Relaxed structures: Pm-3m YMg(110) on Fd-3m La2Hf2O7(110)

4 cells of YMg(110) on 1 of La2Hf2O7(110), with [001] along [1-10]; the film is strained by −0.2% and −0.2% in the plane and +0.2% along its normal. The learned potential PET-MAD placed the film on the substrate, for up to three pairs of terminations. DFT then relaxed up to 6 Å on each side of the interface, with the rest of the substrate held and the rest of the film rigid, and the same atoms of each slab alone.

The interface (20 Hf, 20 La, 20 Mg, 70 O and 20 Y atoms), relaxed in r2SCAN+rVV10:
150
Lattice="7.5917 0 0 0 10.7363 0 0 0 46.08" pbc="T T F"
O 1.687 8.109 6.843
O 5.905 8.106 6.848
La 3.79 9.571 7.053
Hf 7.59 9.229 7.187
O 1.476 0.012 7.404
O 6.118 0.011 7.402
O 3.797 0.723 8.682
La 1.924 6.697 8.815
La 5.668 6.697 8.814
O 0 2.124 8.935
O 3.796 5.185 8.924
O 3.793 8.301 8.87
Hf 1.805 1.203 9.005
Hf 5.788 1.2 9.005
O 0.001 5.505 8.952
O 0.002 8.545 8.999
O 2.256 2.701 10.37
O 5.335 2.703 10.367
O 1.581 10.7 10.507
O 6.01 10.699 10.509
La 7.59 4.045 10.67
Hf 3.795 4.097 10.695
Hf 0 9.323 10.897
La 3.795 9.255 10.911
O 2.236 5.364 11.192
O 5.355 5.362 11.194
O 1.579 8.074 11.183
O 6.014 8.072 11.18
O 3.796 0 12.716
La 1.898 1.342 12.716
La 5.694 1.342 12.716
O 0 2.684 12.716
O 3.796 3.165 12.716
O 0 5.849 12.716
Hf 1.898 6.71 12.716
Hf 5.694 6.71 12.716
O 3.796 7.572 12.716
O 0 10.256 12.716
O 2.238 5.368 14.274
O 5.354 5.368 14.274
O 1.558 8.052 14.274
O 6.034 8.052 14.274
La 0 4.026 14.614
Hf 3.796 4.026 14.614
Hf 0 9.394 14.614
La 3.796 9.394 14.614
O 1.558 0 14.954
O 6.034 0 14.954
O 2.238 2.684 14.954
O 5.354 2.684 14.954
O 3.796 0.481 16.512
Hf 1.898 1.342 16.512
Hf 5.694 1.342 16.512
O 0 2.203 16.512
O 3.796 4.887 16.512
O 0 5.368 16.512
La 1.898 6.71 16.512
La 5.694 6.71 16.512
O 3.796 8.052 16.512
O 0 8.533 16.512
O 1.558 0 18.07
O 6.034 0 18.07
O 2.238 2.684 18.07
O 5.354 2.684 18.07
La 0 4.026 18.41
Hf 3.796 4.026 18.41
Hf 0 9.394 18.41
La 3.796 9.394 18.41
O 2.238 5.368 18.75
O 5.354 5.368 18.75
O 1.558 8.052 18.75
O 6.034 8.052 18.75
O 0 5.887 20.244
O 3.796 0.027 20.287
La 1.915 1.394 20.265
La 5.677 1.394 20.265
O 0 2.709 20.348
O 3.796 3.168 20.34
Hf 1.887 6.675 20.3
Hf 5.705 6.675 20.3
O 3.796 7.57 20.312
O 0 10.27 20.304
O 2.199 5.314 21.816
O 5.394 5.314 21.816
O 1.55 8.026 21.878
O 6.043 8.026 21.878
La 3.796 9.306 22.134
Hf 0 9.325 22.154
Hf 3.796 4.127 22.335
La 0 3.998 22.392
O 1.595 10.717 22.486
O 5.997 10.717 22.486
O 2.287 2.713 22.716
O 5.306 2.713 22.716
Hf 1.857 1.219 23.975
Hf 5.735 1.219 23.975
O 0 2.002 24.01
O 3.796 5.222 24.042
O 0 5.512 24.029
O 3.796 0.458 24.102
La 1.925 6.687 24.139
La 5.667 6.687 24.14
O 3.796 8.181 24.1
O 0 8.781 24.118
O 1.54 0.235 25.839
O 6.052 0.235 25.839
La 3.796 9.574 25.94
Hf 0.001 9.392 26.053
O 1.657 8.077 26.229
O 5.937 8.078 26.229
Y 1.806 1.321 27.837
Y 5.788 1.32 27.837
Y 1.845 7.237 28.218
Y 5.749 7.238 28.219
Mg 0.001 4.23 28.344
Mg 3.798 4.198 28.261
Mg 0.002 9.732 29.075
Mg 3.797 9.786 29.12
Mg 3.798 1.692 30.84
Mg 0.002 1.684 30.851
Y 1.906 4.397 31.087
Y 5.69 4.397 31.088
Mg 0.002 7.111 31.092
Mg 3.798 7.121 31.088
Y 1.89 9.782 31.512
Y 5.705 9.781 31.511
Y 1.9 1.708 33.942
Y 5.696 1.708 33.942
Mg 0.002 4.392 33.942
Mg 3.798 4.392 33.942
Y 1.9 7.076 33.942
Y 5.696 7.076 33.942
Mg 0.002 9.76 33.942
Mg 3.798 9.76 33.942
Mg 0.002 1.708 36.573
Mg 3.798 1.708 36.573
Mg 0.002 7.076 36.573
Mg 3.798 7.076 36.573
Y 1.896 4.39 36.661
Y 5.691 4.39 36.661
Y 1.896 9.758 36.661
Y 5.691 9.758 36.661
Y 1.899 1.697 39.173
Y 5.695 1.697 39.173
Y 1.899 7.065 39.173
Y 5.695 7.065 39.173
Mg 0 4.383 39.332
Mg 3.796 4.383 39.332
Mg 0 9.751 39.332
Mg 3.796 9.751 39.332

The strained slab of Pm-3m YMg(110) alone (20 Mg and 20 Y atoms), relaxed in r2SCAN+rVV10:
40
Lattice="7.5917 0 0 0 10.7363 0 0 0 24" pbc="T T F"
Mg 0.009 4.338 6.521
Mg 3.802 4.338 6.52
Mg 0.008 9.706 6.527
Mg 3.803 9.706 6.524
Y 1.906 1.654 6.784
Y 5.701 1.654 6.78
Y 1.906 7.023 6.781
Y 5.702 7.022 6.78
Y 1.905 4.343 9.228
Y 5.7 4.341 9.225
Y 1.906 9.71 9.23
Y 5.699 9.712 9.229
Mg 0.007 1.659 9.385
Mg 3.802 1.659 9.385
Mg 0.006 7.028 9.385
Mg 3.804 7.027 9.385
Y 1.906 1.661 12.007
Y 5.702 1.661 12.007
Mg 0.008 4.346 12.007
Mg 3.804 4.346 12.007
Y 1.906 7.03 12.007
Y 5.702 7.03 12.007
Mg 0.008 9.714 12.007
Mg 3.804 9.714 12.007
Mg 0.008 1.661 14.638
Mg 3.804 1.661 14.638
Mg 0.008 7.029 14.638
Mg 3.804 7.029 14.638
Y 1.901 4.344 14.726
Y 5.697 4.344 14.726
Y 1.901 9.712 14.726
Y 5.697 9.712 14.726
Y 1.905 1.651 17.238
Y 5.701 1.651 17.238
Y 1.905 7.019 17.238
Y 5.701 7.019 17.238
Mg 0.006 4.336 17.397
Mg 3.802 4.336 17.397
Mg 0.006 9.704 17.397
Mg 3.802 9.704 17.397
